Relaxed structures from a DFT study of the aqueous cleavage of the Si-Si bond of SiH(OH)-SiH2 in the ring SiH(OH)(SiH2)4 (a cluster model of amorphous silicon) by HF2⁻; 3 further explicit waters

They can include metastable forms and fragments. Learned potentials proposed many of the starting structures.

The reactants' complex (2 F, 17 H, 4 O and 5 Si atoms, charge -1, singlet), relaxed in B3LYP-D4 in a continuum of water:
28
pbc="F F F"
O 0.527 -0.789 1.513
Si 1.883 0.044 1.019
Si 1.843 2.283 1.762
Si 0.296 3.32 0.318
Si 0.485 2.16 -1.737
Si 1.919 0.329 -1.325
F -3.414 -2.083 1.25
F -2.342 -3.408 -0.299
O -1.765 -0.006 0.451
O 0.194 -3.495 0.723
O -1.592 -1.425 -1.933
H -0.355 -0.469 1.153
H 3.045 -0.726 1.533
H 1.501 2.444 3.202
H 3.185 2.885 1.523
H -1.083 3.174 0.856
H 0.572 4.773 0.152
H 1.052 3.047 -2.79
H -0.852 1.7 -2.199
H 3.299 0.711 -1.741
H 1.523 -0.89 -2.083
H -2.934 -2.72 0.538
H -2.424 -0.609 0.854
H -1.661 -0.37 -0.461
H -0.716 -3.493 0.353
H 0.339 -2.57 1.015
H -0.683 -1.585 -2.227
H -1.841 -2.231 -1.419

The products' complex (2 F, 17 H, 4 O and 5 Si atoms, charge -1, singlet), relaxed in B3LYP-D4 in a continuum of water:
28
pbc="F F F"
O 0.856 -0.39 -2.115
Si 1.559 -1.577 -1.125
Si 1.204 -1.455 1.203
Si -0.35 0.253 1.636
Si -2.296 -0.086 0.369
Si -3.239 -2.16 0.93
F 2.987 -0.532 -0.976
F 0.138 -2.591 -1.284
O 1.039 2.324 -1.7
O 3.162 1.94 0.108
O -1.268 3.471 -0.78
H -0.046 -0.619 -2.385
H 2.401 -2.607 -1.789
H 0.615 -2.708 1.76
H 2.435 -1.168 1.996
H -0.751 0.275 3.073
H 0.237 1.585 1.326
H -3.302 0.98 0.64
H -1.989 -0.061 -1.087
H -2.287 -3.266 0.648
H -3.567 -2.192 2.381
H 3.146 1.009 -0.211
H 1.762 2.359 -1.036
H 0.94 1.357 -1.872
H 2.819 1.897 1.013
H -1.284 3.347 0.18
H -4.491 -2.419 0.168
H -0.43 3.033 -1.074

An intermediate (2 F, 17 H, 4 O and 5 Si atoms, charge -1, singlet), relaxed in B3LYP-D4 in a continuum of water:
28
pbc="F F F"
O 0.595 -1.899 -0.776
Si 0.856 -0.381 0.212
Si -1.279 0.536 -0.201
Si -2.535 -0.129 1.686
Si -0.966 -0.516 3.398
Si 0.896 -1.457 2.302
F 1.189 1.191 1.218
F -1.207 -3.382 -0.334
O 1.709 3.03 -0.643
O 1.008 1.824 -3.036
O 0.642 -0.892 -3.356
H 0.594 -1.667 -1.736
H 2.072 -0.031 -0.564
H -1.951 0.028 -1.433
H -1.293 2.025 -0.276
H -3.227 -1.417 1.392
H -3.587 0.848 2.088
H -1.521 -1.365 4.491
H -0.576 0.787 4.008
H 2.141 -1.169 3.071
H 0.745 -2.94 2.249
H -0.408 -2.716 -0.535
H 1.518 2.409 0.101
H 1.119 3.784 -0.497
H 1.264 2.237 -2.173
H 1.663 2.15 -3.672
H -0.236 -0.967 -3.759
H 0.775 0.08 -3.223

An intermediate (2 F, 17 H, 4 O and 5 Si atoms, charge -1, singlet), relaxed in B3LYP-D4 in a continuum of water:
28
pbc="F F F"
O 0.549 1.118 -1.825
Si 0.437 2.4 -0.807
Si 1.212 1.911 1.359
Si 0.576 -0.236 2.074
Si -1.715 -0.333 2.585
Si -2.944 0.578 0.783
F 1.391 3.597 -1.398
F -0.973 -2.793 -1.862
O 1.632 -2.989 -1.154
O -1.648 -0.523 -2.046
O 2.596 -0.479 -1.556
H -0.844 0.054 -2.049
H -0.939 2.92 -0.93
H 2.697 2.048 1.313
H 0.698 2.959 2.285
H 0.914 -1.173 0.966
H 1.464 -0.598 3.22
H -1.827 0.274 3.954
H -2.001 -1.788 2.805
H -4.327 0.533 1.419
H -2.617 2.031 1.103
H 1.343 0.497 -1.747
H 0.676 -2.949 -1.385
H 1.647 -3.132 -0.195
H -2.147 -0.236 -1.21
H -1.275 -1.774 -1.932
H 3.155 -0.51 -2.347
H 2.271 -1.408 -1.423
